Relaxed point defects in PrRuO3 (Pnma)

Each is one defect in a periodic cell, named by the atoms that it adds and removes. Nearby atoms may have rearranged, and its site needn't be the most stable one. Unless it was free, the lattice is the bulk crystal's, which may come from another functional.

One Ru vacancy (O48Pr16Ru15, net moment 4 μB), relaxed in r2SCAN:
79
Lattice="0 0 -10.6617 -6.0183 7.7423 -5.3308 12.0367 0 21.3234" pbc="T T T"
O -4.778 7.311 -12.35
Pr -3.476 5.751 -10.798
Ru -6.007 7.737 -10.671
O -1.152 3.499 -8.964
O -2.751 5.777 -8.567
Pr 0.451 1.819 -8.272
Ru -2.969 7.724 -8.069
O -4.664 7.373 -7.142
O -1.872 4.258 -6.305
O -1.818 7.403 -6.307
O -0.204 1.918 -5.927
Pr -3.564 5.909 -5.486
Ru -0.008 3.836 -5.349
O 0.201 5.792 -4.836
O 1.838 0.344 -4.426
O 1.801 3.478 -4.306
O -1.17 3.502 -3.654
O -2.792 5.802 -3.211
Pr 0.463 1.87 -2.704
Pr -0.449 5.78 -2.565
Ru -2.963 7.735 -2.632
O 2.859 1.931 -2.188
O 1.167 4.243 -1.665
O 1.14 7.374 -1.655
O -1.793 4.217 -0.959
O -1.815 7.347 -1.012
O -0.094 2.044 -0.402
Pr 2.571 5.81 -0.148
Ru 6.002 0.001 0.01
Ru -0.004 3.894 0.017
Ru -0.024 7.734 -0.011
Pr 3.444 1.946 0.102
O 0.2 5.808 0.544
O 1.816 3.529 0.96
O 1.997 0.334 1.121
O 4.782 3.533 1.641
O 4.799 0.417 1.7
O 3.15 5.821 2.163
Pr 6.469 1.974 2.463
Ru 3.011 3.872 2.66
Pr -0.46 5.766 2.869
O 2.8 1.933 3.208
O 1.14 7.369 3.612
O 1.223 4.207 3.677
O 4.049 7.425 4.243
O 4.197 4.226 4.367
O 5.787 1.933 4.781
Pr 2.562 5.83 5.193
Ru 6.015 3.846 5.313
Pr 3.424 1.957 5.48
O 6.13 5.693 5.743
O 7.805 0.401 6.253
O 7.803 3.506 6.288
O 4.842 0.366 6.954
O 4.849 3.502 7
O 3.151 5.819 7.496
Pr 6.47 1.929 7.867
Ru 8.959 0.002 7.955
Ru 3.006 3.878 7.991
Ru 9.015 3.867 7.998
Pr 5.544 5.866 8.042
O 8.865 1.922 8.47
O 7.184 4.235 8.984
O 4.204 4.275 9.638
O 4.189 7.384 9.753
O 5.807 1.948 10.149
Ru 6.016 3.902 10.678
Pr 9.595 1.8 10.802
O 6.224 5.819 11.262
O 7.821 0.345 11.638
O 7.882 3.47 11.633
O 10.692 0.378 12.495
Ru 9.021 3.861 13.331
Ru 8.981 0.018 13.401
Pr 5.55 5.968 13.625
O 8.758 1.957 13.919
O 7.155 4.239 14.291
Pr 9.495 1.945 16.163
O 10.861 0.384 17.695
